Relaxed structures from a DFT study of these cases:
- HfCl4 adsorbed on a full inhibitor layer of (dimethylamino)trimethylsilane (bound by SiMe3(NMe2) → SiC3H9* + C2H6N*; 0.8 per nm²) on bare amorphous HfO2
- the reaction HfCl4 → HfCl3* + Cl* at a full inhibitor layer of (dimethylamino)trimethylsilane (bound by SiMe3(NMe2) → SiC3H9* + C2H6N*; 0.8 per nm²) on bare amorphous HfO2
- the reaction [C2H6N]* + HfCl4 → Cl* + [C2H6N]HfCl3* at a full inhibitor layer of (dimethylamino)trimethylsilane (bound by SiMe3(NMe2) → SiC3H9* + C2H6N*; 0.8 per nm²) on bare amorphous HfO2

They can include metastable forms and reference structures, such as a clean host or a free molecule. Learned potentials proposed many of the starting structures, and made any amorphous part.

A slab (C5Cl4H21Hf29NO59Si), relaxed in r2SCAN+rVV10 with the first 49 atoms held:
120
Lattice="11.0452 0 0 -0.3012 10.8186 0 0 0 27.5" pbc="T T F"
H 3.936 6.808 6
O 4.147 7.473 6.655
H 0.503 1.544 7.021
H 2.618 3.776 7.005
O 1.034 0.885 7.479
O 1.971 3.436 7.627
H 6.892 8.544 7.691
O 1.544 9.102 7.869
O 9.528 8.735 8.066
Hf 3.057 7.979 8.209
H 4.377 10.627 8.22
O 2.018 6.307 8.3
O 4.565 9.685 8.312
O 6.901 8.257 8.61
Hf -0.088 9.996 8.559
O 10.165 4.413 8.75
Hf 2.333 1.742 8.914
O 4.261 1.958 8.916
Hf 1.026 4.792 8.981
H 6.879 6.044 8.958
O 9.872 0.572 9.287
O 6.962 5.309 9.578
O 7.571 2.533 9.751
Hf 8.725 8.243 9.782
O 1.72 0.124 9.932
Hf 5.617 9.168 10.042
O 1.548 3.061 10.13
Hf 8.717 4.309 10.109
O 3.958 7.954 10.117
Hf 5.618 2.347 10.356
O 9.403 6.454 10.389
O 10.53 9.066 10.431
O 5.564 0.263 10.567
Hf 8.797 1.012 10.78
O 7.66 9.826 10.836
O 0.983 5.385 10.872
O 5.046 4.194 10.951
O 6.887 7.56 10.973
O 9.74 2.813 11.215
Hf 6.206 5.764 11.69
O 1.466 8.172 11.661
Hf 0.733 10.249 11.7
Hf -0.152 6.857 11.828
Hf 0.517 3.438 11.92
O 7.726 4.499 11.956
O 4.279 2.079 12.061
O 6.846 1.814 12.203
Hf 3.387 7.977 12.179
O 5.192 9.052 12.168
O 9.981 0.19 12.242
O 4.164 6.114 12.31
O 1.018 1.494 12.427
Hf 5.183 0.299 12.644
O 10.298 5.035 12.588
O 2.825 10.167 12.55
Hf 3.998 3.982 12.749
O 9.395 8.106 12.839
Hf 7.385 8.708 12.756
O 2.063 4.004 13.148
O 6.765 6.861 13.408
O 6.718 10.464 13.544
Hf 7.497 3.102 13.614
O 5.756 4.376 13.655
O 0.501 9.949 13.719
O 0.427 6.86 13.882
Hf 10.716 1.057 14.017
O -0.061 3.148 14.191
O 8.746 1.644 14.334
O 3.164 8.086 14.256
O 4.529 0.046 14.543
Hf 10.367 5.171 14.577
O 8.363 4.728 14.693
Hf 2.33 9.976 14.708
Hf 10.3 8.521 14.784
O 3.794 2.646 14.922
O 3.473 5.1 15.034
O 7.826 8.655 14.956
O 6.321 2.431 15.128
Hf 1.882 3.301 15.123
Hf 7.556 6.564 15.211
O 1.378 1.191 15.322
O 9.644 10.392 15.292
Hf 7.636 10.781 15.268
Hf 2.2 6.74 15.505
Hf 5.152 4.195 15.685
O 0.96 5.062 15.747
O 9.556 6.794 15.656
O 1.101 8.591 15.717
Hf 4.886 1.134 16.188
O 6.173 5.777 16.303
O 6.508 0.112 16.6
O 3.14 0.045 16.684
H 4.644 8.074 16.828
Cl 10.228 1.943 17.303
O 5.12 2.934 17.362
N 2.919 6.985 17.359
Hf 1.357 0.688 17.491
Cl 2.187 3.148 17.617
C 4.051 7.823 17.713
H 8.021 3.503 17.899
Cl 10.764 9.627 18.115
H 1.165 6.163 18.195
H 3.721 8.76 18.181
H 4.724 7.311 18.416
C 2.043 6.741 18.498
H 7.322 4.991 18.565
C 7.446 3.919 18.73
Si 5.801 3.07 18.914
H 1.695 7.684 18.936
H 6.793 0.798 19.079
H 2.557 6.166 19.278
H 4.437 5.043 19.44
H 5.065 0.766 19.495
C 5.991 1.345 19.576
H 8.048 3.783 19.632
Cl 2.225 0.751 19.706
C 4.649 4.096 19.943
H 3.702 3.589 20.132
H 6.229 1.396 20.643
H 5.11 4.332 20.907

A slab (C5Cl4H21Hf29NO59Si), relaxed in r2SCAN+rVV10 with the first 49 atoms held:
120
Lattice="11.0452 0 0 -0.3012 10.8186 0 0 0 27.5" pbc="T T F"
H 3.936 6.808 6
O 4.147 7.473 6.655
H 0.503 1.544 7.021
H 2.618 3.776 7.005
O 1.034 0.885 7.479
O 1.971 3.436 7.627
H 6.892 8.544 7.691
O 1.544 9.102 7.869
O 9.528 8.735 8.066
Hf 3.057 7.979 8.209
H 4.377 10.627 8.22
O 2.018 6.307 8.3
O 4.565 9.685 8.312
O 6.901 8.257 8.61
Hf -0.088 9.996 8.559
O 10.165 4.413 8.75
Hf 2.333 1.742 8.914
O 4.261 1.958 8.916
Hf 1.026 4.792 8.981
H 6.879 6.044 8.958
O 9.872 0.572 9.287
O 6.962 5.309 9.578
O 7.571 2.533 9.751
Hf 8.725 8.243 9.782
O 1.72 0.124 9.932
Hf 5.617 9.168 10.042
O 1.548 3.061 10.13
Hf 8.717 4.309 10.109
O 3.958 7.954 10.117
Hf 5.618 2.347 10.356
O 9.403 6.454 10.389
O 10.53 9.066 10.431
O 5.564 0.263 10.567
Hf 8.797 1.012 10.78
O 7.66 9.826 10.836
O 0.983 5.385 10.872
O 5.046 4.194 10.951
O 6.887 7.56 10.973
O 9.74 2.813 11.215
Hf 6.206 5.764 11.69
O 1.466 8.172 11.661
Hf 0.733 10.249 11.7
Hf -0.152 6.857 11.828
Hf 0.517 3.438 11.92
O 7.726 4.499 11.956
O 4.279 2.079 12.061
O 6.846 1.814 12.203
Hf 3.387 7.977 12.179
O 5.192 9.052 12.168
O 9.957 0.153 12.198
O 4.144 6.115 12.304
O 1.001 1.481 12.391
O 2.837 10.182 12.498
Hf 5.225 0.307 12.633
O 10.355 5.069 12.638
Hf 3.978 3.984 12.77
Hf 7.406 8.695 12.777
O 9.391 8.036 12.876
O 2.04 3.956 13.206
O 6.743 6.866 13.425
Hf 7.479 3.102 13.632
O 5.757 4.36 13.64
O 6.714 10.43 13.609
O 0.471 9.833 13.66
Hf 10.631 1.026 13.917
O 0.494 6.889 14.061
O 10.919 3.089 14.183
O 8.682 1.612 14.332
O 3.046 8.126 14.264
O 4.505 0.167 14.5
Hf 10.396 5.137 14.622
Hf 2.345 10.048 14.615
O 8.382 4.696 14.675
O 3.632 5.221 14.944
Hf 10.255 8.516 14.926
O 3.74 2.693 14.962
O 7.876 8.63 14.991
O 1.294 1.051 15.191
O 6.309 2.474 15.179
Hf 1.789 3.081 15.175
Hf 7.572 6.529 15.217
O 9.642 10.417 15.186
Hf 2.263 6.565 15.383
Hf 7.622 10.77 15.354
Hf 5.187 4.174 15.709
O 9.552 6.702 15.671
O 1.016 4.903 15.755
O 0.992 9.098 15.948
Hf 4.782 1.116 16.242
O 6.243 5.719 16.357
O 6.419 0.098 16.611
O 2.804 10.815 16.598
H 4.464 7.946 16.786
Hf 0.688 10.79 17.128
Cl 9.961 1.466 17.331
N 2.686 6.924 17.3
O 4.966 2.956 17.375
Cl 1.904 2.64 17.629
Cl 9.831 9.006 17.639
C 3.826 7.758 17.657
H 0.944 6.078 18.121
H 3.503 8.727 18.054
C 1.77 6.73 18.414
H 4.455 7.268 18.413
H 7.828 2.793 18.5
H 7.335 4.482 18.698
H 1.353 7.682 18.759
Si 5.415 2.969 19.009
H 5.845 0.521 19.117
C 7.199 3.468 19.083
H 2.285 6.258 19.259
H 4.117 0.877 19.382
H 4.414 5.174 19.404
Cl 1.307 10.522 19.387
C 5.14 1.218 19.578
H 3.287 3.897 19.88
C 4.336 4.195 19.885
H 7.569 3.454 20.111
H 5.284 1.143 20.659
H 4.654 4.316 20.924

A slab (C5H21Hf28NO59Si), relaxed in r2SCAN+rVV10 with the first 49 atoms held:
115
Lattice="11.0452 0 0 -0.3012 10.8186 0 0 0 27.5" pbc="T T F"
H 3.936 6.808 6
O 4.147 7.473 6.655
H 0.503 1.544 7.021
H 2.618 3.776 7.005
O 1.034 0.885 7.479
O 1.971 3.436 7.627
H 6.892 8.544 7.691
O 1.544 9.102 7.869
O 9.528 8.735 8.066
Hf 3.057 7.979 8.209
H 4.377 10.627 8.22
O 2.018 6.307 8.3
O 4.565 9.685 8.312
O 6.901 8.257 8.61
Hf -0.088 9.996 8.559
O 10.165 4.413 8.75
Hf 2.333 1.742 8.914
O 4.261 1.958 8.916
Hf 1.026 4.792 8.981
H 6.879 6.044 8.958
O 9.872 0.572 9.287
O 6.962 5.309 9.578
O 7.571 2.533 9.751
Hf 8.725 8.243 9.782
O 1.72 0.124 9.932
Hf 5.617 9.168 10.042
O 1.548 3.061 10.13
Hf 8.717 4.309 10.109
O 3.958 7.954 10.117
Hf 5.618 2.347 10.356
O 9.403 6.454 10.389
O 10.53 9.066 10.431
O 5.564 0.263 10.567
Hf 8.797 1.012 10.78
O 7.66 9.826 10.836
O 0.983 5.385 10.872
O 5.046 4.194 10.951
O 6.887 7.56 10.973
O 9.74 2.813 11.215
Hf 6.206 5.764 11.69
O 1.466 8.172 11.661
Hf 0.733 10.249 11.7
Hf -0.152 6.857 11.828
Hf 0.517 3.438 11.92
O 7.726 4.499 11.956
O 4.279 2.079 12.061
O 6.846 1.814 12.203
Hf 3.387 7.977 12.179
O 5.192 9.052 12.168
O 9.927 0.183 12.284
O 4.165 6.112 12.323
O 0.971 1.494 12.36
O 2.822 10.188 12.475
Hf 5.109 0.265 12.611
O 10.32 5.046 12.606
Hf 7.389 8.718 12.74
Hf 4.017 3.954 12.756
O 9.402 8.086 12.828
O 2.062 4.029 13.16
O 6.762 6.88 13.413
O 6.699 10.451 13.544
Hf 7.487 3.101 13.628
O 5.764 4.407 13.654
O 0.471 9.946 13.733
O 0.457 6.86 13.929
Hf 10.734 1.04 14.011
O -0.073 3.141 14.196
O 3.094 8.13 14.269
O 8.744 1.656 14.406
O 4.512 0.084 14.498
Hf 10.4 5.179 14.595
O 8.4 4.73 14.673
O 3.831 2.742 14.751
Hf 10.287 8.561 14.786
O 7.901 8.657 14.942
Hf 2.272 10.124 14.91
Hf 1.907 3.271 15.038
O 1.502 1.25 15.081
O 6.353 2.558 15.248
O 3.469 5.181 15.17
Hf 7.592 6.549 15.191
Hf 7.643 10.751 15.251
O 9.67 10.444 15.428
Hf 2.158 6.807 15.487
Hf 5.15 4.236 15.7
O 9.574 6.793 15.676
O 0.962 4.976 15.815
O 0.999 8.628 15.821
Hf 4.9 1.101 16.147
O 6.262 5.75 16.343
O 6.566 0.14 16.615
O 3.328 0.031 16.659
H 4.767 7.753 16.771
O 4.645 2.95 17.309
H 1.847 1.974 17.437
N 2.839 7.163 17.373
H 1.652 3.788 17.599
C 4.105 7.828 17.637
H 3.954 8.893 17.855
C 1.949 2.853 18.092
H 0.921 6.927 18.205
C 1.872 7.425 18.421
H 4.638 7.374 18.486
H 1.67 8.502 18.521
Si 3.712 2.974 18.702
H 1.22 2.712 18.895
H 3.745 5.403 18.874
H 3.929 0.561 19.191
H 2.225 7.052 19.394
C 4.02 4.588 19.552
C 4.176 1.488 19.716
H 5.071 4.706 19.825
H 5.243 1.483 19.951
H 3.421 4.691 20.46
H 3.628 1.483 20.663

A slab (C5H21Hf28NO59Si), relaxed in r2SCAN+rVV10 with the first 49 atoms held:
115
Lattice="11.0452 0 0 -0.3012 10.8186 0 0 0 27.5" pbc="T T F"
H 3.936 6.808 6
O 4.147 7.473 6.655
H 0.503 1.544 7.021
H 2.618 3.776 7.005
O 1.034 0.885 7.479
O 1.971 3.436 7.627
H 6.892 8.544 7.691
O 1.544 9.102 7.869
O 9.528 8.735 8.066
Hf 3.057 7.979 8.209
H 4.377 10.627 8.22
O 2.018 6.307 8.3
O 4.565 9.685 8.312
O 6.901 8.257 8.61
Hf -0.088 9.996 8.559
O 10.165 4.413 8.75
Hf 2.333 1.742 8.914
O 4.261 1.958 8.916
Hf 1.026 4.792 8.981
H 6.879 6.044 8.958
O 9.872 0.572 9.287
O 6.962 5.309 9.578
O 7.571 2.533 9.751
Hf 8.725 8.243 9.782
O 1.72 0.124 9.932
Hf 5.617 9.168 10.042
O 1.548 3.061 10.13
Hf 8.717 4.309 10.109
O 3.958 7.954 10.117
Hf 5.618 2.347 10.356
O 9.403 6.454 10.389
O 10.53 9.066 10.431
O 5.564 0.263 10.567
Hf 8.797 1.012 10.78
O 7.66 9.826 10.836
O 0.983 5.385 10.872
O 5.046 4.194 10.951
O 6.887 7.56 10.973
O 9.74 2.813 11.215
Hf 6.206 5.764 11.69
O 1.466 8.172 11.661
Hf 0.733 10.249 11.7
Hf -0.152 6.857 11.828
Hf 0.517 3.438 11.92
O 7.726 4.499 11.956
O 4.279 2.079 12.061
O 6.846 1.814 12.203
Hf 3.387 7.977 12.179
O 5.192 9.052 12.168
O 9.927 0.182 12.284
O 4.165 6.111 12.323
O 0.971 1.494 12.36
O 2.822 10.188 12.477
Hf 5.109 0.265 12.611
O 10.32 5.045 12.606
Hf 7.389 8.717 12.74
Hf 4.018 3.956 12.758
O 9.402 8.085 12.828
O 2.062 4.024 13.159
O 6.762 6.879 13.413
O 6.7 10.452 13.544
Hf 7.488 3.101 13.627
O 5.766 4.405 13.654
O 0.471 9.945 13.733
O 0.457 6.859 13.928
Hf 10.733 1.039 14.011
O -0.073 3.141 14.197
O 3.096 8.129 14.268
O 8.744 1.655 14.407
O 4.515 0.081 14.498
Hf 10.4 5.178 14.594
O 8.4 4.73 14.674
O 3.832 2.735 14.757
Hf 10.289 8.56 14.786
O 7.9 8.656 14.941
Hf 2.273 10.124 14.908
Hf 1.907 3.268 15.039
O 1.501 1.249 15.081
O 6.355 2.56 15.249
O 3.471 5.176 15.152
Hf 7.592 6.549 15.19
Hf 7.642 10.75 15.252
O 9.67 10.442 15.428
Hf 2.159 6.803 15.483
Hf 5.151 4.236 15.699
O 9.575 6.792 15.676
O 0.965 4.977 15.812
O 1.004 8.624 15.82
Hf 4.898 1.103 16.147
O 6.26 5.752 16.342
O 6.565 0.141 16.614
O 3.326 0.032 16.657
H 4.762 7.764 16.789
O 4.652 2.953 17.312
N 2.84 7.139 17.373
H 1.844 2.009 17.45
H 1.69 3.829 17.586
C 4.091 7.827 17.649
H 3.918 8.888 17.867
C 1.96 2.894 18.095
H 0.92 6.868 18.194
C 1.864 7.375 18.42
H 4.623 7.381 18.503
H 1.648 8.447 18.533
Si 3.725 2.979 18.707
H 1.223 2.78 18.893
H 3.809 5.405 18.915
H 3.885 0.557 19.171
H 2.217 6.995 19.39
C 4.067 4.575 19.578
C 4.164 1.472 19.702
H 5.121 4.665 19.85
H 5.235 1.436 19.917
H 3.473 4.675 20.49
H 3.635 1.471 20.658

A slab (C5Cl4H21Hf29NO59Si), relaxed in r2SCAN+rVV10 with the first 49 atoms held:
120
Lattice="11.0452 0 0 -0.3012 10.8186 0 0 0 27.5" pbc="T T F"
H 3.936 6.808 6
O 4.147 7.473 6.655
H 0.503 1.544 7.021
H 2.618 3.776 7.005
O 1.034 0.885 7.479
O 1.971 3.436 7.627
H 6.892 8.544 7.691
O 1.544 9.102 7.869
O 9.528 8.735 8.066
Hf 3.057 7.979 8.209
H 4.377 10.627 8.22
O 2.018 6.307 8.3
O 4.565 9.685 8.312
O 6.901 8.257 8.61
Hf -0.088 9.996 8.559
O 10.165 4.413 8.75
Hf 2.333 1.742 8.914
O 4.261 1.958 8.916
Hf 1.026 4.792 8.981
H 6.879 6.044 8.958
O 9.872 0.572 9.287
O 6.962 5.309 9.578
O 7.571 2.533 9.751
Hf 8.725 8.243 9.782
O 1.72 0.124 9.932
Hf 5.617 9.168 10.042
O 1.548 3.061 10.13
Hf 8.717 4.309 10.109
O 3.958 7.954 10.117
Hf 5.618 2.347 10.356
O 9.403 6.454 10.389
O 10.53 9.066 10.431
O 5.564 0.263 10.567
Hf 8.797 1.012 10.78
O 7.66 9.826 10.836
O 0.983 5.385 10.872
O 5.046 4.194 10.951
O 6.887 7.56 10.973
O 9.74 2.813 11.215
Hf 6.206 5.764 11.69
O 1.466 8.172 11.661
Hf 0.733 10.249 11.7
Hf -0.152 6.857 11.828
Hf 0.517 3.438 11.92
O 7.726 4.499 11.956
O 4.279 2.079 12.061
O 6.846 1.814 12.203
Hf 3.387 7.977 12.179
O 5.192 9.052 12.168
O 9.958 0.153 12.198
O 4.145 6.116 12.304
O 1.001 1.481 12.391
O 2.837 10.181 12.498
Hf 5.226 0.306 12.633
O 10.355 5.07 12.639
Hf 3.979 3.983 12.769
Hf 7.406 8.696 12.778
O 9.392 8.035 12.876
O 2.04 3.956 13.207
O 6.743 6.866 13.425
Hf 7.478 3.102 13.633
O 5.756 4.359 13.64
O 6.714 10.43 13.611
O 0.47 9.832 13.659
Hf 10.63 1.025 13.916
O 0.496 6.889 14.063
O 10.918 3.089 14.183
O 8.681 1.611 14.331
O 3.046 8.126 14.264
O 4.504 0.167 14.499
Hf 10.395 5.137 14.623
Hf 2.344 10.047 14.615
O 8.381 4.696 14.675
O 3.632 5.222 14.945
Hf 10.253 8.516 14.925
O 3.739 2.693 14.962
O 7.878 8.631 14.991
O 1.293 1.051 15.19
O 6.309 2.473 15.181
Hf 1.789 3.081 15.173
Hf 7.571 6.529 15.217
O 9.643 10.418 15.186
Hf 2.262 6.565 15.383
Hf 7.623 10.772 15.356
Hf 5.186 4.175 15.709
O 9.551 6.702 15.671
O 1.016 4.902 15.756
O 0.991 9.099 15.948
Hf 4.781 1.115 16.241
O 6.244 5.719 16.357
O 6.417 0.097 16.611
O 2.804 10.815 16.597
H 4.454 7.956 16.779
Hf 0.685 10.792 17.125
Cl 9.95 1.466 17.324
N 2.683 6.926 17.301
O 4.963 2.955 17.374
Cl 1.899 2.633 17.629
Cl 9.829 9.006 17.64
C 3.824 7.76 17.654
H 0.946 6.076 18.126
H 3.502 8.726 18.06
C 1.771 6.73 18.417
H 4.461 7.266 18.4
H 7.823 2.783 18.507
H 7.335 4.477 18.682
H 1.352 7.681 18.764
Si 5.409 2.977 19.009
H 5.798 0.522 19.117
C 7.195 3.468 19.081
H 2.29 6.259 19.261
H 4.085 0.913 19.428
H 4.425 5.194 19.381
Cl 1.303 10.52 19.384
C 5.119 1.235 19.594
H 3.286 3.931 19.863
C 4.337 4.22 19.872
H 7.565 3.467 20.109
H 5.296 1.162 20.67
H 4.65 4.348 20.911

A slab (C5Cl4H21Hf29NO59Si), relaxed in r2SCAN+rVV10 with the first 49 atoms held:
120
Lattice="11.0452 0 0 -0.3012 10.8186 0 0 0 27.5" pbc="T T F"
H 3.936 6.808 6
O 4.147 7.473 6.655
H 0.503 1.544 7.021
H 2.618 3.776 7.005
O 1.034 0.885 7.479
O 1.971 3.436 7.627
H 6.892 8.544 7.691
O 1.544 9.102 7.869
O 9.528 8.735 8.066
Hf 3.057 7.979 8.209
H 4.377 10.627 8.22
O 2.018 6.307 8.3
O 4.565 9.685 8.312
O 6.901 8.257 8.61
Hf -0.088 9.996 8.559
O 10.165 4.413 8.75
Hf 2.333 1.742 8.914
O 4.261 1.958 8.916
Hf 1.026 4.792 8.981
H 6.879 6.044 8.958
O 9.872 0.572 9.287
O 6.962 5.309 9.578
O 7.571 2.533 9.751
Hf 8.725 8.243 9.782
O 1.72 0.124 9.932
Hf 5.617 9.168 10.042
O 1.548 3.061 10.13
Hf 8.717 4.309 10.109
O 3.958 7.954 10.117
Hf 5.618 2.347 10.356
O 9.403 6.454 10.389
O 10.53 9.066 10.431
O 5.564 0.263 10.567
Hf 8.797 1.012 10.78
O 7.66 9.826 10.836
O 0.983 5.385 10.872
O 5.046 4.194 10.951
O 6.887 7.56 10.973
O 9.74 2.813 11.215
Hf 6.206 5.764 11.69
O 1.466 8.172 11.661
Hf 0.733 10.249 11.7
Hf -0.152 6.857 11.828
Hf 0.517 3.438 11.92
O 7.726 4.499 11.956
O 4.279 2.079 12.061
O 6.846 1.814 12.203
Hf 3.387 7.977 12.179
O 5.192 9.052 12.168
O 9.96 0.152 12.196
O 4.144 6.116 12.304
O 1.002 1.481 12.392
O 2.838 10.181 12.498
Hf 5.226 0.307 12.633
O 10.354 5.07 12.638
Hf 3.978 3.984 12.769
Hf 7.405 8.696 12.779
O 9.391 8.037 12.876
O 2.04 3.955 13.207
O 6.741 6.866 13.426
Hf 7.476 3.103 13.633
O 5.755 4.36 13.64
O 6.713 10.43 13.612
O 0.472 9.832 13.659
Hf 10.629 1.026 13.914
O 0.493 6.889 14.06
O 10.916 3.088 14.181
O 8.68 1.611 14.327
O 3.047 8.126 14.265
O 4.502 0.17 14.499
Hf 10.394 5.137 14.622
Hf 2.345 10.046 14.614
O 8.381 4.697 14.674
O 3.635 5.226 14.944
Hf 10.253 8.514 14.923
O 3.737 2.694 14.965
O 7.876 8.63 14.992
O 1.29 1.051 15.19
O 6.309 2.476 15.183
Hf 1.786 3.08 15.173
Hf 7.57 6.529 15.218
O 9.644 10.417 15.183
Hf 2.262 6.565 15.385
Hf 7.625 10.773 15.357
Hf 5.185 4.175 15.711
O 9.551 6.701 15.671
O 1.016 4.903 15.754
O 0.989 9.098 15.948
Hf 4.779 1.115 16.244
O 6.243 5.718 16.359
O 6.418 0.099 16.61
O 2.801 10.815 16.596
H 4.46 7.951 16.783
Hf 0.679 10.79 17.121
Cl 9.94 1.463 17.321
N 2.687 6.926 17.302
O 4.961 2.955 17.377
Cl 1.891 2.637 17.629
Cl 9.825 9.008 17.637
C 3.825 7.762 17.656
H 0.947 6.077 18.124
H 3.501 8.731 18.053
C 1.771 6.73 18.416
H 4.458 7.273 18.409
H 7.822 2.773 18.518
H 7.334 4.466 18.697
H 1.353 7.681 18.762
Si 5.406 2.964 19.012
H 5.815 0.512 19.1
C 7.191 3.456 19.092
H 2.287 6.259 19.262
H 4.094 0.883 19.391
H 4.432 5.179 19.432
Cl 1.294 10.523 19.382
C 5.122 1.213 19.575
H 3.276 3.909 19.853
C 4.329 4.191 19.889
H 7.557 3.451 20.122
H 5.282 1.128 20.653
H 4.623 4.284 20.937

A slab (C5Cl4H21Hf29NO59Si), relaxed in r2SCAN+rVV10 with the first 49 atoms held:
120
Lattice="11.0452 0 0 -0.3012 10.8186 0 0 0 27.5" pbc="T T F"
H 3.936 6.808 6
O 4.147 7.473 6.655
H 0.503 1.544 7.021
H 2.618 3.776 7.005
O 1.034 0.885 7.479
O 1.971 3.436 7.627
H 6.892 8.544 7.691
O 1.544 9.102 7.869
O 9.528 8.735 8.066
Hf 3.057 7.979 8.209
H 4.377 10.627 8.22
O 2.018 6.307 8.3
O 4.565 9.685 8.312
O 6.901 8.257 8.61
Hf -0.088 9.996 8.559
O 10.165 4.413 8.75
Hf 2.333 1.742 8.914
O 4.261 1.958 8.916
Hf 1.026 4.792 8.981
H 6.879 6.044 8.958
O 9.872 0.572 9.287
O 6.962 5.309 9.578
O 7.571 2.533 9.751
Hf 8.725 8.243 9.782
O 1.72 0.124 9.932
Hf 5.617 9.168 10.042
O 1.548 3.061 10.13
Hf 8.717 4.309 10.109
O 3.958 7.954 10.117
Hf 5.618 2.347 10.356
O 9.403 6.454 10.389
O 10.53 9.066 10.431
O 5.564 0.263 10.567
Hf 8.797 1.012 10.78
O 7.66 9.826 10.836
O 0.983 5.385 10.872
O 5.046 4.194 10.951
O 6.887 7.56 10.973
O 9.74 2.813 11.215
Hf 6.206 5.764 11.69
O 1.466 8.172 11.661
Hf 0.733 10.249 11.7
Hf -0.152 6.857 11.828
Hf 0.517 3.438 11.92
O 7.726 4.499 11.956
O 4.279 2.079 12.061
O 6.846 1.814 12.203
Hf 3.387 7.977 12.179
O 5.192 9.052 12.168
O 9.896 0.172 12.286
O 0.945 1.472 12.328
O 4.161 6.115 12.324
O 2.818 10.208 12.519
Hf 5.184 0.302 12.627
O 10.346 5.056 12.616
Hf 7.383 8.711 12.745
Hf 3.992 3.952 12.771
O 9.389 8.079 12.834
O 2.064 4.013 13.183
O 6.752 6.886 13.416
Hf 7.471 3.111 13.644
O 6.681 10.44 13.576
O 5.751 4.417 13.684
O 0.433 9.871 13.678
Hf 10.709 1.03 13.987
O 0.456 6.929 13.964
O 10.955 3.106 14.229
O 3.006 8.122 14.222
O 8.723 1.649 14.403
O 4.474 0.257 14.511
O 8.432 4.709 14.646
Hf 10.449 5.181 14.598
Hf 2.291 10.151 14.649
Hf 10.237 8.552 14.771
O 3.802 2.864 14.864
O 7.932 8.661 14.933
O 1.534 1.134 14.956
O 6.303 2.472 15.183
Hf 1.848 3.145 15.198
Hf 7.626 6.513 15.177
Hf 7.641 10.773 15.267
O 3.636 5.459 15.374
O 9.666 10.445 15.378
Hf 2.181 6.807 15.599
O 9.58 6.785 15.648
O 1.052 5.017 15.699
Hf 5.172 4.264 15.76
O 1.111 8.832 15.854
H 4.633 8.878 15.918
Hf 4.888 1.169 16.236
O 6.438 5.638 16.401
O 6.517 0.167 16.596
H 5.435 7.503 16.681
O 2.993 10.611 16.689
C 4.706 8.3 16.834
N 3.412 7.701 17.221
O 5.002 2.97 17.407
Cl 1.942 2.786 17.569
H 5.083 8.948 17.631
Hf 1.877 9.324 17.8
H 4.456 5.984 17.899
Cl 0.687 7.037 17.968
C 3.744 6.725 18.281
Cl -0.133 10.463 18.388
H 7.715 3.874 18.498
H 2.859 6.211 18.643
Si 5.464 2.996 19.049
H 6.662 5.18 19.043
H 6.888 0.94 19.053
H 4.222 7.23 19.126
H 5.176 0.511 19.216
C 6.925 4.133 19.207
C 5.938 1.251 19.485
H 3.583 4.459 19.786
Cl 2.969 9.546 19.901
C 4.055 3.537 20.123
H 3.281 2.77 20.178
H 7.341 4.046 20.214
H 6.023 1.186 20.574
H 4.434 3.706 21.135

A slab (C3ClH15Hf28O59Si), relaxed in r2SCAN+rVV10 with the first 49 atoms held:
107
Lattice="11.0452 0 0 -0.3012 10.8186 0 0 0 27.5" pbc="T T F"
H 3.936 6.808 6
O 4.147 7.473 6.655
H 0.503 1.544 7.021
H 2.618 3.776 7.005
O 1.034 0.885 7.479
O 1.971 3.436 7.627
H 6.892 8.544 7.691
O 1.544 9.102 7.869
O 9.528 8.735 8.066
Hf 3.057 7.979 8.209
H 4.377 10.627 8.22
O 2.018 6.307 8.3
O 4.565 9.685 8.312
O 6.901 8.257 8.61
Hf -0.088 9.996 8.559
O 10.165 4.413 8.75
Hf 2.333 1.742 8.914
O 4.261 1.958 8.916
Hf 1.026 4.792 8.981
H 6.879 6.044 8.958
O 9.872 0.572 9.287
O 6.962 5.309 9.578
O 7.571 2.533 9.751
Hf 8.725 8.243 9.782
O 1.72 0.124 9.932
Hf 5.617 9.168 10.042
O 1.548 3.061 10.13
Hf 8.717 4.309 10.109
O 3.958 7.954 10.117
Hf 5.618 2.347 10.356
O 9.403 6.454 10.389
O 10.53 9.066 10.431
O 5.564 0.263 10.567
Hf 8.797 1.012 10.78
O 7.66 9.826 10.836
O 0.983 5.385 10.872
O 5.046 4.194 10.951
O 6.887 7.56 10.973
O 9.74 2.813 11.215
Hf 6.206 5.764 11.69
O 1.466 8.172 11.661
Hf 0.733 10.249 11.7
Hf -0.152 6.857 11.828
Hf 0.517 3.438 11.92
O 7.726 4.499 11.956
O 4.279 2.079 12.061
O 6.846 1.814 12.203
Hf 3.387 7.977 12.179
O 5.192 9.052 12.168
O 9.926 0.178 12.288
O 4.162 6.115 12.319
O 0.971 1.491 12.36
O 2.825 10.189 12.472
Hf 5.107 0.266 12.611
O 10.316 5.053 12.607
Hf 7.391 8.723 12.739
Hf 4.016 3.953 12.756
O 9.419 8.083 12.841
O 2.057 4.031 13.151
O 6.768 6.887 13.411
O 6.696 10.449 13.548
Hf 7.473 3.105 13.636
O 5.757 4.424 13.65
O 0.478 9.944 13.742
O 0.491 6.839 13.936
Hf 10.735 1.041 14.015
O -0.081 3.138 14.181
O 3.08 8.124 14.265
O 8.739 1.656 14.41
O 4.511 0.112 14.499
Hf 10.381 5.163 14.594
O 3.828 2.763 14.733
O 8.385 4.732 14.681
Hf 10.286 8.57 14.792
O 7.914 8.664 14.937
Hf 2.285 10.135 14.922
Hf 1.905 3.279 15.029
O 1.501 1.261 15.089
O 3.431 5.197 15.152
Hf 7.584 6.562 15.194
O 6.339 2.585 15.251
Hf 7.644 10.754 15.254
Hf 2.1 6.805 15.439
O 9.676 10.444 15.432
Hf 5.128 4.266 15.704
O 9.578 6.794 15.657
O 0.947 4.963 15.802
O 1.022 8.6 15.832
Hf 4.897 1.117 16.165
O 6.242 5.778 16.335
O 6.57 0.158 16.61
O 3.33 0.032 16.651
O 4.636 2.977 17.296
H 1.797 2.236 17.643
Cl 2.934 7.011 17.676
H 1.803 4.042 17.851
C 2.037 3.077 18.315
Si 3.842 2.972 18.782
H 3.766 0.505 19.091
H 1.361 2.975 19.167
H 4.429 5.336 19.211
H 5.318 1.173 19.632
C 4.238 1.349 19.599
C 4.457 4.405 19.779
H 5.486 4.228 20.101
H 3.885 1.353 20.633
H 3.848 4.549 20.674
